Relaxed crystal structures

Ca4Ir6O19 (I23), relaxed in r2SCAN:
{"group": "I23", "cell": {"a": 9.075}, "sites": [["Ca", "8c", 0.1429, 0.1429, 0.1429], ["Ir", "12e", 0.1645, 0.5, 0], ["O", "2a", 0, 0, 0], ["O", "12d", 0.3574, 0, 0], ["O", "24f", 0.0052, 0.2862, 0.3263]]}

Sr4Os6O19 (I23), relaxed in r2SCAN:
{"group": "I23", "cell": {"a": 9.202}, "sites": [["Sr", "8c", 0.1492, 0.1492, 0.1492], ["Os", "12e", 0.1395, 0.5, 0], ["O", "2a", 0, 0, 0], ["O", "12d", 0.3364, 0, 0], ["O", "24f", 0.0024, 0.2894, 0.6458]]}

La4Ir6O19 (I23), relaxed in r2SCAN:
{"group": "I23", "cell": {"a": 9.064}, "sites": [["La", "8c", 0.158, 0.158, 0.158], ["Ir", "12e", 0.1483, 0.5, 0], ["O", "2a", 0, 0, 0], ["O", "12d", 0.3313, 0, 0], ["O", "24f", 0.0214, 0.2849, 0.6651]]}

Bi4Ir6O19 (I23), relaxed in r2SCAN:
{"group": "I23", "cell": {"a": 8.994}, "sites": [["Bi", "8c", 0.1531, 0.1531, 0.1531], ["Ir", "12e", 0.1488, 0.5, 0], ["O", "2a", 0, 0, 0], ["O", "12d", 0.3256, 0, 0], ["O", "24f", 0.0116, 0.2834, 0.6662]]}

La4Os6O19 (I23), relaxed in r2SCAN:
{"group": "I23", "cell": {"a": 9.048}, "sites": [["La", "8c", 0.1594, 0.1594, 0.1594], ["Os", "12e", 0.3649, 0.5, 0], ["O", "2a", 0, 0, 0], ["O", "12d", 0.3237, 0, 0], ["O", "24f", 0.0226, 0.3441, 0.7169]]}

Sr4Ir6O19 (I23), relaxed in r2SCAN:
{"group": "I23", "cell": {"a": 9.273}, "sites": [["Sr", "8c", 0.1488, 0.1488, 0.1488], ["Ir", "12e", 0.1613, 0.5, 0], ["O", "2a", 0, 0, 0], ["O", "12d", 0.3595, 0, 0], ["O", "24f", -0.0039, 0.2918, 0.3397]]}

Pb4Os6O19 (I23), relaxed in r2SCAN:
{"group": "I23", "cell": {"a": 9.211}, "sites": [["Pb", "8c", 0.1486, 0.1486, 0.1486], ["Os", "12e", 0.1403, 0.5, 0], ["O", "2a", 0, 0, 0], ["O", "12d", 0.3353, 0, 0], ["O", "24f", 0.0035, 0.2898, 0.6445]]}

Ca4Os6O19 (I23), relaxed in r2SCAN:
{"group": "I23", "cell": {"a": 9.062}, "sites": [["Ca", "8c", 0.1419, 0.1419, 0.1419], ["Os", "12e", 0.1395, 0.5, 0], ["O", "2a", 0, 0, 0], ["O", "12d", 0.331, 0, 0], ["O", "24f", 0.0069, 0.2872, 0.3494]]}

Ca4Ru6O19 (I23), relaxed in r2SCAN:
{"group": "I23", "cell": {"a": 9.072}, "sites": [["Ca", "8c", 0.1437, 0.1437, 0.1437], ["Ru", "12e", 0.165, 0.5, 0], ["O", "2a", 0, 0, 0], ["O", "12d", 0.3622, 0, 0], ["O", "24f", 0.0095, 0.2846, 0.3288]]}

La4Re6O19 (I23), relaxed in r2SCAN:
{"group": "I23", "cell": {"a": 9.054}, "sites": [["La", "8c", 0.1586, 0.1586, 0.1586], ["Re", "12e", 0.3676, 0.5, 0], ["O", "2a", 0, 0, 0], ["O", "12d", 0.3225, 0, 0], ["O", "24f", 0.0198, 0.3436, 0.7161]]}

Ac4Ir6O19 (I23), relaxed in r2SCAN:
{"group": "I23", "cell": {"a": 9.194}, "sites": [["Ac", "8c", 0.1616, 0.1616, 0.1616], ["Ir", "12e", 0.1481, 0.5, 0], ["O", "2a", 0, 0, 0], ["O", "12d", 0.3368, 0, 0], ["O", "24f", 0.0234, 0.2867, 0.6609]]}

Bi4Ru6O19 (P1), relaxed in r2SCAN:
{"group": "P1", "cell": {"a": 7.716, "b": 7.771, "c": 7.792, "alpha": 109.41, "beta": 109.27, "gamma": 109.14}, "sites": [["Bi", "1a", 0, 0, 0], ["Bi", "1a", 0.0005, 0.2897, 0.6867], ["Bi", "1a", 0.2981, 0.5948, 0.2796], ["Bi", "1a", 0.6106, 0.3103, 0.0102], ["Ru", "1a", 0.1181, 0.9284, 0.4788], ["Ru", "1a", 0.3461, 0.7977, 0.8414], ["Ru", "1a", 0.4798, 0.4294, 0.6225], ["Ru", "1a", 0.4884, 0.1555, 0.3514], ["Ru", "1a", 0.6239, 0.7993, 0.1186], ["Ru", "1a", 0.8455, 0.6615, 0.4906], ["O", "1a", 0.0349, 0.2995, 0.9879], ["O", "1a", 0.0466, 0.6735, 0.726], ["O", "1a", 0.2573, 0.9186, 0.3099], ["O", "1a", 0.2824, 0.236, 0.6694], ["O", "1a", 0.3026, 0.2896, 0.309], ["O", "1a", 0.3101, 0.561, 0.6169], ["O", "1a", 0.311, 0.6295, 0.9872], ["O", "1a", 0.3486, 0.9335, 0.683], ["O", "1a", 0.3551, 0.0467, 0.0436], ["O", "1a", 0.5961, 0.6017, 0.2374], ["O", "1a", 0.6351, 0.0012, 0.3592], ["O", "1a", 0.645, 0.5848, 0.9229], ["O", "1a", 0.6553, 0.2936, 0.655], ["O", "1a", 0.6623, 0.9734, 0.9835], ["O", "1a", 0.6797, 0.6584, 0.6198], ["O", "1a", 0.7138, 0.3573, 0.3437], ["O", "1a", 0.9274, 0.9627, 0.2717], ["O", "1a", 0.9758, 0.618, 0.3089], ["O", "1a", 0.9781, 0.9736, 0.6535]]}

Bi4Ru6O19 (R3), no spin, relaxed in r2SCAN:
{"group": "R3", "cell": {"a": 12.751, "c": 7.71}, "sites": [["Bi", "3a", 0, 0, 0], ["Bi", "9b", 0.0987, 0.9008, 0.4853], ["Ru", "9b", 0.0474, 0.5937, 0.6992], ["Ru", "9b", 0.1188, 0.3747, 0.8459], ["O", "3a", 0, 0, 0.5483], ["O", "9b", 0.0122, 0.3604, 0.3161], ["O", "9b", 0.0308, 0.697, 0.2415], ["O", "9b", 0.0659, 0.1884, 0.1824], ["O", "9b", 0.1067, 0.8918, 0.8258], ["O", "9b", 0.1957, 0.7438, 0.691], ["O", "9b", 0.2199, 0.1083, 0.3934]]}
